Relaxed structures from a DFT study of Ir(CH2CHCCH2)Cp adsorbed on Ir(111)

They can include metastable forms and reference structures, such as a clean host or a free molecule. Learned potentials proposed many of the starting structures, and made any amorphous part.

A slab (C9H10Ir151), relaxed in rev-vdW-DF2 with the first 100 atoms held:
170
Lattice="13.643 0 0 -6.8215 11.8152 0 0 0 30" pbc="T T F"
Ir 1.364 0.788 6
Ir 4.093 0.788 6
Ir 6.821 0.788 6
Ir 9.55 0.788 6
Ir 12.279 0.788 6
Ir 0 3.151 6
Ir 2.729 3.151 6
Ir 5.457 3.151 6
Ir 8.186 3.151 6
Ir 10.914 3.151 6
Ir -1.364 5.514 6
Ir 1.364 5.514 6
Ir 4.093 5.514 6
Ir 6.822 5.514 6
Ir 9.55 5.514 6
Ir -2.729 7.877 6
Ir 0 7.877 6
Ir 2.729 7.877 6
Ir 5.457 7.877 6
Ir 8.186 7.877 6
Ir -4.093 10.24 6
Ir -1.364 10.24 6
Ir 1.364 10.24 6
Ir 4.093 10.24 6
Ir 6.822 10.24 6
Ir 0 0 8.228
Ir 2.729 0 8.228
Ir 5.457 0 8.228
Ir 8.186 0 8.228
Ir 10.914 0 8.228
Ir -1.364 2.363 8.228
Ir 1.364 2.363 8.228
Ir 4.093 2.363 8.228
Ir 6.822 2.363 8.228
Ir 9.55 2.363 8.228
Ir -2.729 4.726 8.228
Ir 0 4.726 8.228
Ir 2.729 4.726 8.228
Ir 5.457 4.726 8.228
Ir 8.186 4.726 8.228
Ir -4.093 7.089 8.228
Ir -1.364 7.089 8.228
Ir 1.364 7.089 8.228
Ir 4.093 7.089 8.228
Ir 6.821 7.089 8.228
Ir -5.457 9.452 8.228
Ir -2.729 9.452 8.228
Ir 0 9.452 8.228
Ir 2.729 9.452 8.228
Ir 5.457 9.452 8.228
Ir 0 1.575 10.456
Ir 2.729 1.575 10.456
Ir 5.457 1.575 10.456
Ir 8.186 1.575 10.456
Ir 10.914 1.575 10.456
Ir -1.364 3.938 10.456
Ir 1.364 3.938 10.456
Ir 4.093 3.938 10.456
Ir 6.822 3.938 10.456
Ir 9.55 3.938 10.456
Ir -2.729 6.301 10.456
Ir 0 6.301 10.456
Ir 2.729 6.301 10.456
Ir 5.457 6.301 10.456
Ir 8.186 6.301 10.456
Ir -4.093 8.665 10.456
Ir -1.364 8.665 10.456
Ir 1.364 8.665 10.456
Ir 4.093 8.665 10.456
Ir 6.821 8.665 10.456
Ir -5.457 11.027 10.456
Ir -2.729 11.027 10.456
Ir 0 11.027 10.456
Ir 2.729 11.027 10.456
Ir 5.457 11.027 10.456
Ir 1.364 0.788 12.684
Ir 4.093 0.788 12.684
Ir 6.821 0.788 12.684
Ir 9.55 0.788 12.684
Ir 12.279 0.788 12.684
Ir 0 3.151 12.684
Ir 2.729 3.151 12.684
Ir 5.457 3.151 12.684
Ir 8.186 3.151 12.684
Ir 10.914 3.151 12.684
Ir -1.364 5.514 12.684
Ir 1.364 5.514 12.684
Ir 4.093 5.514 12.684
Ir 6.822 5.514 12.684
Ir 9.55 5.514 12.684
Ir -2.729 7.877 12.684
Ir 0 7.877 12.684
Ir 2.729 7.877 12.684
Ir 5.457 7.877 12.684
Ir 8.186 7.877 12.684
Ir -4.093 10.24 12.684
Ir -1.364 10.24 12.684
Ir 1.364 10.24 12.684
Ir 4.093 10.24 12.684
Ir 6.822 10.24 12.684
Ir 2.734 0.002 14.904
Ir 5.458 0.015 14.917
Ir 8.181 0.003 14.905
Ir -1.361 2.361 14.898
Ir 1.374 2.363 14.901
Ir 4.11 2.367 14.936
Ir 6.819 2.352 14.885
Ir 9.542 2.358 14.914
Ir 0.004 4.728 14.897
Ir 2.742 4.724 14.904
Ir 5.459 4.719 14.918
Ir 8.18 4.729 14.918
Ir 10.909 4.725 14.9
Ir -1.369 7.093 14.897
Ir 1.368 7.09 14.897
Ir 4.109 7.08 14.912
Ir 6.826 7.074 14.937
Ir 9.539 7.083 14.919
Ir 5.461 9.443 14.905
Ir 8.187 9.445 14.906
Ir -2.73 9.454 14.908
Ir -0.001 9.458 14.899
Ir 2.731 9.451 14.904
Ir -6.817 11.812 14.901
Ir 4.094 11.812 14.897
Ir 0.003 1.575 17.085
Ir 2.717 1.564 17.09
Ir 8.212 1.569 17.115
Ir 10.932 1.567 17.081
Ir -1.353 3.941 17.085
Ir 1.342 3.938 17.076
Ir 9.61 3.936 17.071
Ir 6.842 3.956 17.097
Ir -2.713 6.309 17.082
Ir -0.007 6.309 17.083
Ir 2.689 6.332 17.066
Ir -4.09 8.677 17.092
Ir -1.363 8.667 17.088
Ir 1.354 8.674 17.088
Ir 4.091 8.675 17.087
Ir 6.82 8.691 17.094
Ir -5.459 11.027 17.091
Ir -2.729 11.036 17.095
Ir -0.003 11.007 17.082
Ir 2.731 11.031 17.084
Ir 5.458 11.027 17.088
Ir 5.46 1.58 17.159
Ir 4.027 3.956 17.15
Ir 5.414 6.309 17.177
Ir 8.215 6.314 17.2
C 6.764 4.765 19.005
Ir 7.076 2.581 19.242
C 4.241 4.488 19.201
C 5.431 5.382 19.187
C 7.909 5.684 19.242
H 3.342 4.99 19.581
H 8.832 5.205 19.584
H 4.396 3.528 19.714
H 7.661 6.57 19.846
H 5.405 6.246 19.873
H -0.147 11.653 20.186
H 9.181 0.864 20.317
C 6.946 0.816 20.575
C 8.27 1.359 20.644
H 4.949 1.706 21.128
C 6.029 1.816 21.064
C 8.178 2.692 21.174
H 9.011 3.369 21.344
C 6.791 2.961 21.447
H 6.388 3.893 21.835

A slab (C9H10Ir151), relaxed in rev-vdW-DF2 with the first 100 atoms held:
170
Lattice="13.643 0 0 -6.8215 11.8152 0 0 0 30" pbc="T T F"
Ir 1.364 0.788 6
Ir 4.093 0.788 6
Ir 6.821 0.788 6
Ir 9.55 0.788 6
Ir 12.279 0.788 6
Ir 0 3.151 6
Ir 2.729 3.151 6
Ir 5.457 3.151 6
Ir 8.186 3.151 6
Ir 10.914 3.151 6
Ir -1.364 5.514 6
Ir 1.364 5.514 6
Ir 4.093 5.514 6
Ir 6.822 5.514 6
Ir 9.55 5.514 6
Ir -2.729 7.877 6
Ir 0 7.877 6
Ir 2.729 7.877 6
Ir 5.457 7.877 6
Ir 8.186 7.877 6
Ir -4.093 10.24 6
Ir -1.364 10.24 6
Ir 1.364 10.24 6
Ir 4.093 10.24 6
Ir 6.822 10.24 6
Ir 0 0 8.228
Ir 2.729 0 8.228
Ir 5.457 0 8.228
Ir 8.186 0 8.228
Ir 10.914 0 8.228
Ir -1.364 2.363 8.228
Ir 1.364 2.363 8.228
Ir 4.093 2.363 8.228
Ir 6.822 2.363 8.228
Ir 9.55 2.363 8.228
Ir -2.729 4.726 8.228
Ir 0 4.726 8.228
Ir 2.729 4.726 8.228
Ir 5.457 4.726 8.228
Ir 8.186 4.726 8.228
Ir -4.093 7.089 8.228
Ir -1.364 7.089 8.228
Ir 1.364 7.089 8.228
Ir 4.093 7.089 8.228
Ir 6.821 7.089 8.228
Ir -5.457 9.452 8.228
Ir -2.729 9.452 8.228
Ir 0 9.452 8.228
Ir 2.729 9.452 8.228
Ir 5.457 9.452 8.228
Ir 0 1.575 10.456
Ir 2.729 1.575 10.456
Ir 5.457 1.575 10.456
Ir 8.186 1.575 10.456
Ir 10.914 1.575 10.456
Ir -1.364 3.938 10.456
Ir 1.364 3.938 10.456
Ir 4.093 3.938 10.456
Ir 6.822 3.938 10.456
Ir 9.55 3.938 10.456
Ir -2.729 6.301 10.456
Ir 0 6.301 10.456
Ir 2.729 6.301 10.456
Ir 5.457 6.301 10.456
Ir 8.186 6.301 10.456
Ir -4.093 8.665 10.456
Ir -1.364 8.665 10.456
Ir 1.364 8.665 10.456
Ir 4.093 8.665 10.456
Ir 6.821 8.665 10.456
Ir -5.457 11.027 10.456
Ir -2.729 11.027 10.456
Ir 0 11.027 10.456
Ir 2.729 11.027 10.456
Ir 5.457 11.027 10.456
Ir 1.364 0.788 12.684
Ir 4.093 0.788 12.684
Ir 6.821 0.788 12.684
Ir 9.55 0.788 12.684
Ir 12.279 0.788 12.684
Ir 0 3.151 12.684
Ir 2.729 3.151 12.684
Ir 5.457 3.151 12.684
Ir 8.186 3.151 12.684
Ir 10.914 3.151 12.684
Ir -1.364 5.514 12.684
Ir 1.364 5.514 12.684
Ir 4.093 5.514 12.684
Ir 6.822 5.514 12.684
Ir 9.55 5.514 12.684
Ir -2.729 7.877 12.684
Ir 0 7.877 12.684
Ir 2.729 7.877 12.684
Ir 5.457 7.877 12.684
Ir 8.186 7.877 12.684
Ir -4.093 10.24 12.684
Ir -1.364 10.24 12.684
Ir 1.364 10.24 12.684
Ir 4.093 10.24 12.684
Ir 6.822 10.24 12.684
Ir 2.735 0 14.9
Ir 5.471 -0.001 14.929
Ir 8.189 0.001 14.918
Ir 13.641 -0.001 14.903
Ir 1.366 2.362 14.899
Ir 4.103 2.357 14.923
Ir 6.815 2.364 14.913
Ir 9.546 2.361 14.901
Ir 12.271 2.358 14.903
Ir 0 4.726 14.897
Ir 2.734 4.722 14.9
Ir 5.463 4.72 14.902
Ir 8.187 4.719 14.916
Ir 10.914 4.724 14.902
Ir -4.091 7.085 14.903
Ir -1.363 7.089 14.903
Ir 1.365 7.092 14.902
Ir 4.093 7.09 14.907
Ir 6.821 7.085 14.9
Ir -5.455 9.45 14.899
Ir -2.72 9.453 14.9
Ir 0.008 9.469 14.913
Ir 2.726 9.463 14.914
Ir 5.454 9.453 14.899
Ir 4.083 11.812 14.919
Ir -0.001 1.577 17.087
Ir 2.707 1.574 17.081
Ir 5.402 1.577 17.14
Ir 8.18 1.61 17.098
Ir 10.944 1.58 17.083
Ir -1.358 3.942 17.08
Ir 1.362 3.938 17.087
Ir 9.557 3.943 17.118
Ir 4.084 3.959 17.078
Ir -2.726 6.303 17.084
Ir -0.002 6.293 17.087
Ir 2.724 6.299 17.087
Ir 5.457 6.298 17.087
Ir 8.185 6.332 17.087
Ir 1.36 8.629 17.076
Ir -4.094 8.661 17.088
Ir -1.37 8.659 17.09
Ir 4.104 8.658 17.087
Ir 6.821 8.666 17.085
Ir -5.459 11.026 17.088
Ir -2.76 10.999 17.082
Ir 5.464 11.021 17.085
Ir 6.832 3.974 17.17
Ir 0.016 10.998 17.175
Ir 2.736 11.011 17.183
C 7.155 1.216 19.032
C 5.719 1.492 19.233
C 2.143 11.199 19.228
C 0.706 11.601 19.188
Ir 8.333 2.982 19.259
H 5.457 2.467 19.65
H 9.629 0.145 19.662
H 5.153 0.669 19.693
H 2.287 10.226 19.716
H 0.031 11.03 19.849
H 10.673 4.611 20.085
H 8.213 5.724 20.282
C 9.792 4.137 20.512
C 8.489 4.726 20.612
C 9.727 2.8 21.03
H 10.552 2.094 21.08
C 7.606 3.753 21.202
H 6.553 3.899 21.424
C 8.377 2.567 21.451
H 7.998 1.638 21.869

A slab (C9H10Ir151), relaxed in rev-vdW-DF2 with the first 100 atoms held:
170
Lattice="13.643 0 0 -6.8215 11.8152 0 0 0 30" pbc="T T F"
Ir 1.364 0.788 6
Ir 4.093 0.788 6
Ir 6.821 0.788 6
Ir 9.55 0.788 6
Ir 12.279 0.788 6
Ir 0 3.151 6
Ir 2.729 3.151 6
Ir 5.457 3.151 6
Ir 8.186 3.151 6
Ir 10.914 3.151 6
Ir -1.364 5.514 6
Ir 1.364 5.514 6
Ir 4.093 5.514 6
Ir 6.822 5.514 6
Ir 9.55 5.514 6
Ir -2.729 7.877 6
Ir 0 7.877 6
Ir 2.729 7.877 6
Ir 5.457 7.877 6
Ir 8.186 7.877 6
Ir -4.093 10.24 6
Ir -1.364 10.24 6
Ir 1.364 10.24 6
Ir 4.093 10.24 6
Ir 6.822 10.24 6
Ir 0 0 8.228
Ir 2.729 0 8.228
Ir 5.457 0 8.228
Ir 8.186 0 8.228
Ir 10.914 0 8.228
Ir -1.364 2.363 8.228
Ir 1.364 2.363 8.228
Ir 4.093 2.363 8.228
Ir 6.822 2.363 8.228
Ir 9.55 2.363 8.228
Ir -2.729 4.726 8.228
Ir 0 4.726 8.228
Ir 2.729 4.726 8.228
Ir 5.457 4.726 8.228
Ir 8.186 4.726 8.228
Ir -4.093 7.089 8.228
Ir -1.364 7.089 8.228
Ir 1.364 7.089 8.228
Ir 4.093 7.089 8.228
Ir 6.821 7.089 8.228
Ir -5.457 9.452 8.228
Ir -2.729 9.452 8.228
Ir 0 9.452 8.228
Ir 2.729 9.452 8.228
Ir 5.457 9.452 8.228
Ir 0 1.575 10.456
Ir 2.729 1.575 10.456
Ir 5.457 1.575 10.456
Ir 8.186 1.575 10.456
Ir 10.914 1.575 10.456
Ir -1.364 3.938 10.456
Ir 1.364 3.938 10.456
Ir 4.093 3.938 10.456
Ir 6.822 3.938 10.456
Ir 9.55 3.938 10.456
Ir -2.729 6.301 10.456
Ir 0 6.301 10.456
Ir 2.729 6.301 10.456
Ir 5.457 6.301 10.456
Ir 8.186 6.301 10.456
Ir -4.093 8.665 10.456
Ir -1.364 8.665 10.456
Ir 1.364 8.665 10.456
Ir 4.093 8.665 10.456
Ir 6.821 8.665 10.456
Ir -5.457 11.027 10.456
Ir -2.729 11.027 10.456
Ir 0 11.027 10.456
Ir 2.729 11.027 10.456
Ir 5.457 11.027 10.456
Ir 1.364 0.788 12.684
Ir 4.093 0.788 12.684
Ir 6.821 0.788 12.684
Ir 9.55 0.788 12.684
Ir 12.279 0.788 12.684
Ir 0 3.151 12.684
Ir 2.729 3.151 12.684
Ir 5.457 3.151 12.684
Ir 8.186 3.151 12.684
Ir 10.914 3.151 12.684
Ir -1.364 5.514 12.684
Ir 1.364 5.514 12.684
Ir 4.093 5.514 12.684
Ir 6.822 5.514 12.684
Ir 9.55 5.514 12.684
Ir -2.729 7.877 12.684
Ir 0 7.877 12.684
Ir 2.729 7.877 12.684
Ir 5.457 7.877 12.684
Ir 8.186 7.877 12.684
Ir -4.093 10.24 12.684
Ir -1.364 10.24 12.684
Ir 1.364 10.24 12.684
Ir 4.093 10.24 12.684
Ir 6.822 10.24 12.684
Ir -1.359 2.363 14.899
Ir 1.366 2.364 14.904
Ir 4.091 2.362 14.897
Ir 6.82 2.362 14.897
Ir 9.552 2.363 14.898
Ir -2.725 4.727 14.9
Ir 0.008 4.731 14.905
Ir 2.733 4.743 14.914
Ir 5.453 4.734 14.905
Ir 8.182 4.731 14.901
Ir -1.356 7.09 14.906
Ir 1.377 7.098 14.936
Ir 4.099 7.091 14.916
Ir 6.811 7.099 14.939
Ir 9.547 7.09 14.903
Ir -2.729 9.448 14.908
Ir 0.011 9.443 14.917
Ir 2.731 9.444 14.919
Ir 8.174 9.443 14.918
Ir 5.472 9.453 14.885
Ir -4.096 11.809 14.899
Ir -1.364 11.805 14.898
Ir 1.37 11.808 14.898
Ir 4.104 11.809 14.912
Ir 6.823 11.807 14.904
Ir -0.003 1.577 17.087
Ir 2.724 1.56 17.088
Ir 5.457 1.565 17.082
Ir 8.178 1.58 17.086
Ir 10.915 1.594 17.082
Ir -1.365 3.94 17.088
Ir 1.357 3.928 17.09
Ir 4.085 3.884 17.067
Ir 6.835 3.918 17.077
Ir 9.551 3.939 17.084
Ir -2.727 6.299 17.091
Ir -0.02 6.287 17.094
Ir 8.2 6.297 17.086
Ir -4.101 8.66 17.091
Ir -1.373 8.659 17.089
Ir 4.069 8.671 17.094
Ir -5.439 11.038 17.083
Ir -2.732 11.027 17.088
Ir -0.013 11.036 17.081
Ir 2.704 11.082 17.07
Ir 5.451 11.054 17.114
Ir 5.472 6.231 17.15
Ir 2.741 6.259 17.179
Ir 1.341 8.684 17.198
Ir 6.811 8.662 17.166
C 3.415 8.199 19.005
C 4.907 6.145 19.2
C 3.541 6.734 19.187
C 2.047 8.733 19.239
Ir 5.151 9.551 19.242
H 4.917 5.115 19.581
H 2.003 9.773 19.585
H 5.665 6.756 19.708
H 1.402 8.077 19.844
H 2.803 6.282 19.872
H 12.775 0.388 20.193
H -5.844 10.223 20.296
C 6.767 10.153 20.632
C 5.792 11.2 20.579
C 4.545 10.679 21.072
H 3.611 11.228 21.149
C 6.13 8.976 21.168
H 6.611 8.018 21.345
C 4.766 9.308 21.442
H 4.013 8.629 21.834

A slab (C9H10Ir151), relaxed in rev-vdW-DF2 with the first 100 atoms held:
170
Lattice="13.643 0 0 -6.8215 11.8152 0 0 0 30" pbc="T T F"
Ir 1.364 0.788 6
Ir 4.093 0.788 6
Ir 6.821 0.788 6
Ir 9.55 0.788 6
Ir 12.279 0.788 6
Ir 0 3.151 6
Ir 2.729 3.151 6
Ir 5.457 3.151 6
Ir 8.186 3.151 6
Ir 10.914 3.151 6
Ir -1.364 5.514 6
Ir 1.364 5.514 6
Ir 4.093 5.514 6
Ir 6.822 5.514 6
Ir 9.55 5.514 6
Ir -2.729 7.877 6
Ir 0 7.877 6
Ir 2.729 7.877 6
Ir 5.457 7.877 6
Ir 8.186 7.877 6
Ir -4.093 10.24 6
Ir -1.364 10.24 6
Ir 1.364 10.24 6
Ir 4.093 10.24 6
Ir 6.822 10.24 6
Ir 0 0 8.228
Ir 2.729 0 8.228
Ir 5.457 0 8.228
Ir 8.186 0 8.228
Ir 10.914 0 8.228
Ir -1.364 2.363 8.228
Ir 1.364 2.363 8.228
Ir 4.093 2.363 8.228
Ir 6.822 2.363 8.228
Ir 9.55 2.363 8.228
Ir -2.729 4.726 8.228
Ir 0 4.726 8.228
Ir 2.729 4.726 8.228
Ir 5.457 4.726 8.228
Ir 8.186 4.726 8.228
Ir -4.093 7.089 8.228
Ir -1.364 7.089 8.228
Ir 1.364 7.089 8.228
Ir 4.093 7.089 8.228
Ir 6.821 7.089 8.228
Ir -5.457 9.452 8.228
Ir -2.729 9.452 8.228
Ir 0 9.452 8.228
Ir 2.729 9.452 8.228
Ir 5.457 9.452 8.228
Ir 0 1.575 10.456
Ir 2.729 1.575 10.456
Ir 5.457 1.575 10.456
Ir 8.186 1.575 10.456
Ir 10.914 1.575 10.456
Ir -1.364 3.938 10.456
Ir 1.364 3.938 10.456
Ir 4.093 3.938 10.456
Ir 6.822 3.938 10.456
Ir 9.55 3.938 10.456
Ir -2.729 6.301 10.456
Ir 0 6.301 10.456
Ir 2.729 6.301 10.456
Ir 5.457 6.301 10.456
Ir 8.186 6.301 10.456
Ir -4.093 8.665 10.456
Ir -1.364 8.665 10.456
Ir 1.364 8.665 10.456
Ir 4.093 8.665 10.456
Ir 6.821 8.665 10.456
Ir -5.457 11.027 10.456
Ir -2.729 11.027 10.456
Ir 0 11.027 10.456
Ir 2.729 11.027 10.456
Ir 5.457 11.027 10.456
Ir 1.364 0.788 12.684
Ir 4.093 0.788 12.684
Ir 6.821 0.788 12.684
Ir 9.55 0.788 12.684
Ir 12.279 0.788 12.684
Ir 0 3.151 12.684
Ir 2.729 3.151 12.684
Ir 5.457 3.151 12.684
Ir 8.186 3.151 12.684
Ir 10.914 3.151 12.684
Ir -1.364 5.514 12.684
Ir 1.364 5.514 12.684
Ir 4.093 5.514 12.684
Ir 6.822 5.514 12.684
Ir 9.55 5.514 12.684
Ir -2.729 7.877 12.684
Ir 0 7.877 12.684
Ir 2.729 7.877 12.684
Ir 5.457 7.877 12.684
Ir 8.186 7.877 12.684
Ir -4.093 10.24 12.684
Ir -1.364 10.24 12.684
Ir 1.364 10.24 12.684
Ir 4.093 10.24 12.684
Ir 6.822 10.24 12.684
Ir 13.64 0.002 14.898
Ir -1.363 2.362 14.905
Ir 1.361 2.368 14.899
Ir 4.097 2.361 14.9
Ir 6.824 2.359 14.901
Ir 9.554 2.36 14.902
Ir -2.716 4.728 14.903
Ir 2.726 4.727 14.893
Ir 5.461 4.723 14.899
Ir 8.192 4.724 14.898
Ir -0.001 4.756 14.938
Ir -4.081 7.09 14.901
Ir -1.352 7.101 14.948
Ir 1.352 7.08 14.9
Ir 4.094 7.088 14.902
Ir 6.828 7.089 14.895
Ir -2.717 9.448 14.911
Ir -0.006 9.445 14.912
Ir -5.453 9.451 14.9
Ir 2.725 9.452 14.912
Ir 5.458 9.454 14.896
Ir -4.089 11.813 14.9
Ir -1.365 11.807 14.888
Ir 1.361 11.809 14.921
Ir 4.083 11.81 14.92
Ir 0.006 1.57 17.087
Ir 2.725 1.58 17.085
Ir 5.465 1.571 17.079
Ir 8.195 1.609 17.091
Ir 10.918 1.583 17.09
Ir -1.373 3.926 17.095
Ir 1.377 3.911 17.075
Ir 4.106 3.931 17.084
Ir 6.823 3.94 17.084
Ir 9.553 3.937 17.094
Ir -2.76 6.272 17.081
Ir 2.771 6.294 17.058
Ir 5.471 6.296 17.082
Ir 8.19 6.301 17.085
Ir -4.117 8.663 17.072
Ir 1.421 8.676 17.05
Ir 4.135 8.656 17.084
Ir 6.826 8.667 17.087
Ir -5.464 11.031 17.085
Ir 2.717 11.013 17.143
Ir 5.464 11.027 17.084
Ir -2.743 11.061 17.061
Ir 0.007 11.064 17.142
Ir -1.404 8.709 17.236
Ir 0.046 6.28 17.302
C -0.436 8.597 19.185
Ir 1.186 9.954 19.247
C -0.354 7.119 19.326
C 0.813 6.31 19.365
C -1.764 9.111 19.362
H 1.793 6.79 19.457
H -1.913 10.172 19.572
H -1.279 6.661 19.7
H 0.74 5.316 19.812
H -2.548 8.454 19.757
H 3.654 11.601 19.914
H 8.047 0.863 20.43
C 2.814 11.086 20.374
H 3.617 9.006 20.696
C 1.532 11.662 20.667
C 2.798 9.714 20.8
C 0.726 10.663 21.298
C 1.512 9.45 21.37
H -0.291 10.794 21.657
H 1.186 8.503 21.793
